Relaxed structures: amorphous La59Ti28Al8Hf5 oxide

A learned potential made each cell by melting and quenching, and DFT then relaxed it at 0 K.

A cell of the glass, with its volume free (Al3Hf2La23O65Ti11), relaxed in r2SCAN+rVV10:
104
Lattice="11.4172 0 0 0 11.4172 0 0 0 11.4172" pbc="T T T"
La 8.554 5.561 0.45
La 7.085 8.779 0.438
O 0.681 3.678 0.493
La 1.154 5.882 0.793
O 9.249 3.395 0.889
O 2.723 10.567 0.928
O 2.737 7.863 1.028
O 3.553 4.371 1.103
Al 5.206 4.933 1.123
O 2.497 1.886 1.232
O 7.606 11.173 1.227
O 5.46 6.649 1.344
Ti 9.497 11.148 1.264
La 7.287 2.325 1.429
O 11.415 10.567 1.601
Ti 1.252 9.167 1.659
O 4.954 0.672 1.878
Al 4.274 7.835 1.883
O 8.217 7.39 2.058
O 0.01 7.868 2.224
O 5.341 9.171 2.227
Al 2.849 3.286 2.291
La 10.947 2.999 2.466
O 5.964 4.186 2.513
Hf 3.11 0.272 2.603
O 9.664 0.94 2.67
O 1.604 4.369 2.937
O 9.938 5.294 2.857
O 9.171 9.638 3.003
Ti 9.671 7.917 3.114
O 2.043 9.821 3.257
O 3.802 7.216 3.483
La 6.407 10.879 3.455
O 1.556 1.237 3.635
O 3.871 2.809 3.657
O 6.813 1.928 3.793
La 6.404 6.734 3.834
La 11.315 10.971 4.042
Ti 5.657 3.34 4.188
O 7.587 4.474 4.473
O 4.094 11.338 4.453
Ti 9.287 5.091 4.556
La 2.506 5.613 4.624
O 10.278 3.224 4.721
O 8.775 7.023 4.652
O 10.741 8.701 4.82
O 4.912 5.073 4.854
O 6.058 8.748 4.955
La 3.653 9.019 5.034
O 11.222 5.717 5.381
La 2.745 1.867 5.61
O 7.205 11.28 5.682
O 9.956 0.146 5.763
La 8.3 2.087 5.78
O 5.504 2.838 6.03
Ti 11.384 7.45 5.961
O 1.763 7.541 5.966
La 8.506 9.341 6.112
O 1.719 3.893 6.167
O 1.234 11.251 6.332
O 9.168 4.468 6.537
Hf 11.129 3.843 6.574
Ti 5.074 4.934 6.783
O 4.166 6.565 6.867
La 5.589 0.347 7.176
Ti 10.954 0.181 7.338
O 3.833 9.769 7.273
O 10.516 7.724 7.522
O 10.726 2.024 7.58
O 7.453 8.078 7.582
O 3.304 0.939 7.703
O 6.467 5.362 7.827
Ti 2.428 10.832 7.92
O 7.38 1.673 7.961
O 4.028 4.13 7.97
O 9.601 10.516 8.079
La 2.238 5.663 8.222
La 8.687 6.042 8.176
O 11.348 4.835 8.267
La 5.404 8.14 8.428
O 0.637 10.82 8.734
O 6.215 10.542 9.114
O 2.835 7.699 9.328
La 6.207 3.404 9.357
La 8.244 0.204 9.644
O 8.54 4.301 9.658
O 2.946 10.544 9.755
O 1.395 2.185 9.883
La 10.445 8.402 9.904
La 10.635 3.397 10.109
O 2.334 4.894 10.297
O 8.071 7.349 10.326
O 4.122 2.392 10.369
O 6.718 1.56 10.748
Ti 2.96 8.837 10.656
O 4.806 8.835 10.831
Ti 2.556 3.149 10.885
O 10.703 6.192 10.897
La 0.982 0.181 10.963
La 4.787 0.213 11.016
O 0.981 9.001 11.109
O 9.251 9.765 11.241
O 10.049 0.891 11.285
O 6.392 4.389 11.406

A cell of the glass, with its volume free (Al3Hf2La23O65Ti11), relaxed in r2SCAN+rVV10:
104
Lattice="11.617 0 0 0 11.617 0 0 0 11.617" pbc="T T T"
O 3.498 6.982 0.093
O 10.385 10.202 0.103
O 2.614 1.807 0.232
La 11.264 7.835 0.332
Al 7.398 6.846 0.41
O 3.38 9.984 0.394
La 9.582 3.144 0.509
O 1.837 4.949 0.511
O 6.399 8.322 0.586
O 8.944 7.68 0.743
La 5.427 10.96 0.747
O 11.184 1.191 0.84
O 10.916 5.052 0.781
Ti 9.574 11.571 0.956
La 5.9 3.188 1.115
O 7.889 10.699 1.157
O 7.194 5.497 1.539
Ti 2.858 2.001 1.951
O 7.912 2.294 2.127
O 3.739 3.653 2.136
O 1.053 7.881 2.087
La 3.595 7.928 2.181
O 1.724 0.236 2.35
O 4.304 0.919 2.409
O 9.982 0.166 2.793
La 0.699 4.937 2.774
La 8.112 8.915 2.781
Ti 11.586 1.211 2.859
O 10.514 2.881 2.886
O 4.811 10.059 2.988
O 1.45 2.612 3.084
O 2.771 5.947 3.123
Ti 6.998 5.421 3.349
Ti 3.169 10.968 3.301
O 10.424 9.092 3.433
O 5.9 3.99 3.458
Ti 8.846 2.619 3.622
Ti 4.098 4.822 3.574
O 5.306 6.39 3.626
O 2.328 9.379 3.729
Ti 0.418 8.411 3.86
O 8.436 4.362 4.183
O 11.545 6.684 4.245
O 7.74 6.944 4.25
O 7.843 10.277 4.46
O 0.129 0.748 4.615
La 6.024 0.041 4.788
O 3.294 0.027 4.956
O 8.519 1.463 4.954
O 3.39 4.094 5.08
O 0.27 4.045 5.236
La 9.987 10.761 5.346
La 1.827 2.086 5.541
La 9.641 6.236 5.481
O 5.482 2.207 5.624
O 0.515 9.156 5.624
La 5.879 7.266 5.93
O 3.67 7.245 5.957
La 2.927 9.43 6.242
O 5.344 9.606 6.153
Al 4.556 3.48 6.315
O 9.45 8.433 6.48
La 7.51 2.604 6.763
O 5.478 4.897 6.823
Ti 11.249 3.997 6.888
O 6.774 0.238 6.981
O 9.454 4.141 7.01
O 0.361 2.424 7.412
O 3.246 3.034 7.404
La 2.5 5.813 7.379
O 11.561 5.74 7.463
O 7.953 6.362 7.454
O 10.675 10.905 7.704
Al 8.418 8.018 7.81
O 2.068 8.033 7.98
Hf 5.911 10.447 7.986
La 11.502 8.784 8.092
O 6.967 8.786 8.349
O 3.99 10.356 8.478
O 8.624 1.755 8.551
O 5.935 2.607 8.72
La 10.831 1.136 9.031
La 6.002 4.983 9.168
La 9.489 5.522 9.213
O 3.943 6.215 9.237
O 9.507 8.016 9.216
O 1.519 0.698 9.623
La 3.347 2.123 9.571
O 2.037 4.403 9.684
O 6.662 11.079 9.865
Hf 7.191 1.566 9.967
La 3.224 8.6 9.961
O 10.819 3.596 10.08
O 11.599 6.308 10.131
O 7.517 6.297 10.387
O 0.992 9.119 10.383
La 8.118 9.37 10.66
Ti 0.496 4.742 10.821
O 7.568 3.408 10.859
O 4.6 4.187 10.949
Ti 3.24 5.356 10.901
O 8.92 0.966 11.108
O 5.568 1.41 11.317
La 1.305 11.206 11.587

A cell of the glass, with its volume free (Al3Hf2La23O65Ti11), relaxed in r2SCAN+rVV10:
104
Lattice="11.4375 0 0 0 11.4375 0 0 0 11.4375" pbc="T T T"
O 0.131 1.556 0.11
O 11.101 8.583 0.104
O 1.365 10.608 0.178
La 4.81 8.33 0.423
O 10.984 4.598 0.591
Hf 2.07 1.123 0.653
O 6.668 6.737 0.684
O 6.714 9.685 0.815
O 6.665 1.266 1.035
La 8.816 8.622 0.962
Ti 9.469 5.379 1.091
Ti 1.283 8.651 1.124
O 5.495 3.85 1.399
O 8.163 4.14 1.404
La 2.593 4.624 1.441
O 1.801 6.95 1.368
O 9.671 11.186 1.531
La 10.145 2.302 1.845
Ti 5.948 5.563 1.943
O 3.132 9.283 1.928
O 3.511 1.078 2.065
O 1.296 2.725 2.151
O 9.569 6.76 2.204
O 4.443 6.483 2.309
La 7.494 11.102 2.695
O 1.516 0.114 2.912
O 0.574 8.735 2.859
La 5.358 1.951 3.081
O 5.211 10.843 3.134
Ti 3.417 10.702 3.155
O 8.634 9.171 3.35
O 3.48 3.284 3.432
O 10.166 4.249 3.353
O 6.85 5.813 3.444
O 8.581 1.763 3.543
Ti 1.994 1.865 3.652
O 1.184 5.396 3.652
La 2.793 7.404 3.822
La 10.965 10.645 3.861
O 0.093 1.941 4.248
La 10.786 7.024 4.19
Ti 0.241 4.026 4.387
La 8.058 4.151 4.604
O 3.304 0.813 4.745
La 7.186 7.795 4.743
O 3.277 9.601 4.653
O 5.71 3.514 4.913
O 6.978 0.641 5.145
Al 8.652 1.22 5.237
Ti 3.926 3.884 5.215
O 3.57 5.602 5.206
O 1.868 3.253 5.315
O 8.861 6.326 5.307
O 10.701 8.913 5.674
O 1.111 10.767 5.841
O 9.732 11.407 5.751
O 11.034 4.932 5.899
O 1.358 7.383 5.882
O 9.14 2.57 6.2
Ti 3.119 11.013 6.218
O 5.89 6.929 6.38
O 7.105 9.495 6.476
Ti 0.904 9.032 6.61
Al 6.547 11.194 6.567
La 0.329 1.526 6.778
O 4.86 10.976 6.889
O 3.976 3.782 7.144
O 7.886 4.665 7.14
La 1.851 5.204 7.054
Ti 9.456 5.614 7.119
O 2.779 9.36 7.27
La 9.213 9.825 7.544
O 2.508 0.622 7.67
O 9.45 7.278 7.845
La 5.111 8.577 7.754
La 5.75 5.253 7.895
O 7.479 0.303 7.967
O 1.419 3.146 8.182
O 3.613 6.558 8.278
O 0.193 9.213 8.344
La 8.386 2.499 8.46
O 10.223 4.804 8.566
O 10.519 1.249 8.726
La 3.57 2.35 9.074
O 6.336 7.177 9.348
O 1.285 5.699 9.525
La 2.498 10.268 9.493
La 10.879 7.157 9.68
O 6.044 2.136 9.793
Ti 2.861 6.53 9.931
O 4.856 9.715 9.885
La 0.104 3.367 10.025
O 8.712 9.895 10
O 7.033 4.589 10.051
La 6.587 11.212 10.373
Al 7.252 6.256 10.492
O 3.34 0.642 10.58
O 2.527 8.197 10.613
La 10.555 11.125 10.74
O 8.777 2.285 10.847
O 3.951 5.723 11.042
O 8.976 6.467 10.987
O 2.358 3.021 11.087
Hf 6.951 2.997 11.433

A cell of the glass, with its volume free (Al3Hf2La21O60Ti10), relaxed in r2SCAN+rVV10:
96
Lattice="11.0626 0 0 0 11.0626 0 0 0 11.0626" pbc="T T T"
O 10.202 5.142 0.014
La 0.816 6.794 0.232
O 0.784 2.276 0.511
O 1.027 9.372 0.507
O 6.942 2.116 0.612
O 6.615 8.649 0.657
O 3.756 9.695 0.79
O 9.654 8.025 0.925
O 6.573 5.704 1.002
O 9.213 0.633 1.246
La 4.55 7.293 1.236
O 2.573 5.304 1.254
Al 2.276 9.439 1.725
La 3.967 1.323 1.848
O 4.809 3.59 1.905
O 6.379 0.103 1.99
La 0.241 3.991 2.138
Ti 7.826 1.536 2.282
O 8.779 3.187 2.289
Ti 6.689 9.399 2.287
O 2.356 7.835 2.4
O 11.012 6.378 2.478
Ti 3.366 4.53 2.659
O 2.178 10.842 2.742
Ti 9.634 7.787 2.754
O 2.477 2.869 2.851
La 6.738 4.765 3.109
O 5.333 8.607 3.146
La 10.936 0.291 3.166
O 4.566 5.928 3.164
O 8.227 9.061 3.23
O 10.949 8.823 3.493
O 8.657 6.389 3.66
O 6.7 2.425 3.756
O 11.027 2.525 3.815
O 8.708 0.71 3.879
O 1.905 5.122 3.997
Hf 1.189 7.013 4.002
O 4.407 0.978 4.108
La 3.034 10.378 4.969
Ti 5.388 2.164 5.135
La 9.044 2.844 5.097
O 4.395 3.592 5.089
La 4.873 7.25 5.092
La 1.915 2.951 5.229
O 6.458 5.65 5.267
O 2.409 8.03 5.255
O 1.121 0.504 5.412
Al 8.958 6.486 5.419
O 10.752 6.875 5.454
La 7.954 10.168 5.545
O 5.382 9.581 5.859
O 8.083 7.839 6.201
O 6.839 2.522 6.43
O 11.047 3.124 6.445
O 8.857 4.987 6.391
O 8.883 1.123 6.653
O 4.424 1.159 6.774
O 9.819 9.509 7.068
O 1.685 5.743 7.21
La 0.972 8.181 7.23
La 6.55 4.679 7.336
O 3.084 9.806 7.349
O 4.585 6.579 7.413
Ti 4.92 10.407 7.433
La 11.022 0.871 7.542
O 6.769 10.861 7.653
Al 7.49 1.427 7.837
La 10.7 4.775 7.974
Ti 8.809 8.265 7.969
O 2.225 1.786 8.44
O 4.231 3.962 8.388
O 7.189 6.936 8.521
Ti 4.136 2.011 8.554
Hf 3.024 5.649 8.621
O 10.139 7.181 8.601
Ti 5.476 7.38 8.781
O 6.123 2.186 8.888
O 5.181 9.115 8.963
O 0.536 10.165 8.979
O 10.942 2.71 9.159
O 4.491 0.314 9.268
O 8.54 1.002 9.33
O 2.262 7.46 9.362
O 8.314 9.118 9.517
O 7.792 4.403 9.563
La 2.695 9.911 9.723
O 1.7 4.623 9.763
Ti 1.626 2.776 10.039
O 4.722 6.269 10.022
La 6.601 10.922 10.287
O 3.522 2.415 10.537
La 9.153 2.827 10.738
La 5.607 3.859 10.72
La 8.236 6.519 10.722
La 10.053 10.136 10.691

A cell of the glass, with its volume free (Al3Hf2La23O63Ti10), relaxed in r2SCAN+rVV10:
101
Lattice="11.4002 0 0 0 11.4002 0 0 0 11.4002" pbc="T T T"
Ti 8.416 6.759 0.009
O 1.457 1.533 0.096
La 3.619 2.204 0.155
Ti 4.02 9.092 0.243
Hf 9.249 9.792 0.208
La 0.154 3.793 0.279
O 9.362 5.108 0.437
O 0.678 6.391 0.441
O 2.312 9.778 0.403
O 5.11 10.565 0.46
O 10.754 11.069 0.64
La 6.131 4.544 0.782
La 8.648 1.647 0.9
O 2.319 4.307 0.99
Ti 2.662 6.098 0.983
O 9.846 8.003 1.017
O 7.628 6.367 1.776
O 4.312 5.753 1.888
Ti 0.055 7.434 1.893
O 4.462 8.469 1.916
O 8.162 10.38 1.899
La 0.923 0.397 2.262
O 4.772 2.723 2.297
O 7.632 3.381 2.43
O 10.295 3.642 2.39
Ti 9.173 5.106 2.498
O 1.893 6.883 2.533
O 0.348 9.097 2.717
La 5.859 10.461 2.679
O 2.239 2.247 2.81
O 10.597 6.315 3.011
O 3.305 11.258 3.142
O 10.227 0.896 3.238
Ti 3.791 1.592 3.516
La 5.659 6.972 3.472
La 2.892 4.609 3.619
Ti 6.375 2.978 3.686
La 2.546 8.838 3.775
La 9.668 10.068 3.76
O 5.776 1.084 3.902
O 5.763 4.633 4.138
O 8.807 5.093 4.306
O 4.894 9.144 4.399
La 9.895 2.787 4.697
O 3.661 6.655 4.691
O 7.535 9.964 4.905
O 3.731 2.793 4.959
O 7.48 2.742 5.145
O 9.315 8.15 5.106
O 0.287 10.443 5.313
O 1.619 5.119 5.518
La 10.713 6.402 5.585
O 0.496 2.096 5.691
O 6.401 7.54 5.835
O 1.406 7.743 5.76
La 7.064 0.539 6.127
Al 11.337 0.539 6.181
La 7.198 5.046 6.231
Al 2.668 6.507 6.249
Ti 7.907 8.554 6.162
Ti 4.708 8.876 6.236
O 2.986 9.809 6.163
O 9.574 0.772 6.325
Al 4.218 3.086 6.615
O 10.221 4.475 6.782
O 5.183 1.648 6.893
Hf 1.05 9.348 6.958
O 4.015 7.472 7.144
O 5.038 4.504 7.216
O 5.45 10.151 7.273
La 1.064 3.795 7.42
O 8.506 6.997 7.444
La 3.429 0.289 7.685
O 2.954 2.587 7.732
O 10.948 8.085 7.668
O 8.292 9.582 7.728
O 0.623 0.024 7.756
O 7.651 3.725 7.992
O 2.252 5.915 7.951
O 7.298 0.779 8.412
Ti 9.312 8.218 8.697
La 9.452 0.558 8.824
O 1.869 9.232 8.771
La 5.956 2.65 9.051
La 4.549 6.264 9.112
La 9.293 4.592 9.194
O 0.27 4.619 9.528
La 0.916 6.996 9.561
O 4.322 0.757 9.699
O 10.306 9.7 9.735
La 6.295 10.337 9.69
O 9.811 6.836 9.868
O 4.915 8.521 10.114
La 1.006 10.839 10.279
O 9.84 2.396 10.369
O 4.554 4.15 10.426
O 7.142 5.871 10.434
O 8.015 8.501 10.479
O 8.215 11.31 10.746
O 3.056 6.953 10.846
O 6.759 2.499 11.285

A cell of the glass, with its volume free (Al3Hf2La23O65Ti11), relaxed in r2SCAN+rVV10:
104
Lattice="11.601 0 0 0 11.601 0 0 0 11.601" pbc="T T T"
La 5.029 5.551 0.112
O 1.041 10.876 0.145
O 7.982 8.808 0.512
O 1.899 2.68 0.607
La 3.295 0.606 0.664
La 7.109 2.117 0.841
La 10.816 3.137 0.817
O 2.402 5.497 1.006
La 10.142 10.589 1.185
Hf 9.185 7.312 1.28
O 5.303 10.579 1.595
Al 2.088 3.962 1.758
O 9.827 5.372 1.933
O 2.159 8.243 1.93
O 11.073 1.087 2.127
O 6.485 4.219 2.157
La 5.927 8.44 2.211
O 4.56 6.487 2.318
Ti 2.762 6.613 2.434
O 10.221 8.605 2.356
O 5.33 1.722 2.531
O 8.929 2.877 2.543
O 0.593 3.775 2.667
Ti 8.248 4.881 2.74
O 7.782 6.801 2.76
O 3.349 3.648 2.93
O 8.779 0.049 2.979
O 2.652 11.503 3.101
Ti 5.142 3.376 3.154
Al 9.747 1.475 3.263
La 1.281 1.629 3.691
O 4.247 9.003 3.904
O 7.009 9.601 3.942
La 4.975 11.35 3.927
O 1.936 6.143 3.967
La 1.812 9.3 4.063
O 8.648 4.873 4.432
Al 8.051 10.963 4.399
La 11.314 4.922 4.511
O 10.644 1.569 4.764
O 5.394 3.426 4.896
La 8.413 7.848 5.04
O 6.998 0.552 5.171
O 5.47 6.56 5.264
O 1.53 3.596 5.396
O 9.004 10.226 5.685
La 3.763 5.043 5.813
O 10.583 6.797 5.756
Hf 4.631 8.398 5.792
O 0.383 9.71 5.787
O 1.886 0.818 5.931
O 2.646 8.093 5.894
La 7.604 3.605 6.175
O 4.664 10.394 6.248
O 9.93 4.165 6.648
La 10.969 11.544 6.571
O 6.672 8.36 6.658
Ti 1.799 2.422 6.757
O 8.096 6.135 6.824
O 5.732 4.657 7.184
La 6.889 10.802 7.221
Ti 10.031 5.946 7.32
Ti 6.292 6.426 7.274
O 4.39 6.993 7.503
O 3.235 3.121 7.616
La 0.932 8.219 7.556
O 0.473 2.224 7.926
O 0.121 5.512 8.079
O 9.298 0.778 8.17
O 10.292 7.632 8.397
La 3.413 11.052 8.35
O 5.472 0.586 8.462
O 7.682 3.423 8.57
O 0.855 10.679 8.591
La 10.074 3.049 8.799
O 2.952 8.733 8.834
O 5.503 9.427 8.908
La 5.361 2.823 9.036
O 6.359 6.702 9.126
O 9.297 5.464 9.22
Ti 4.61 7.933 9.151
O 7.957 10.287 9.316
La 8.402 7.974 9.741
Ti 9.2 11.534 9.841
O 2.189 1.085 9.931
La 1.915 3.505 9.875
Ti 11.208 6.237 9.892
O 1.108 7.176 9.926
Ti 0.621 0.088 10.147
O 3.878 4.396 10.152
Ti 7.916 4.676 10.315
O 10.429 10.37 10.373
O 10.896 1.374 10.453
O 11.519 4.533 10.61
O 3.689 10.556 10.739
O 6.366 3.835 10.911
La 6.055 10.678 10.917
O 4.456 7.729 11.014
O 8.896 3.407 11.126
O 5.328 1.308 11.22
O 10.251 7.25 11.172
La 2.194 8.765 11.218
O 8.335 0.342 11.434
O 7.717 6.094 11.488
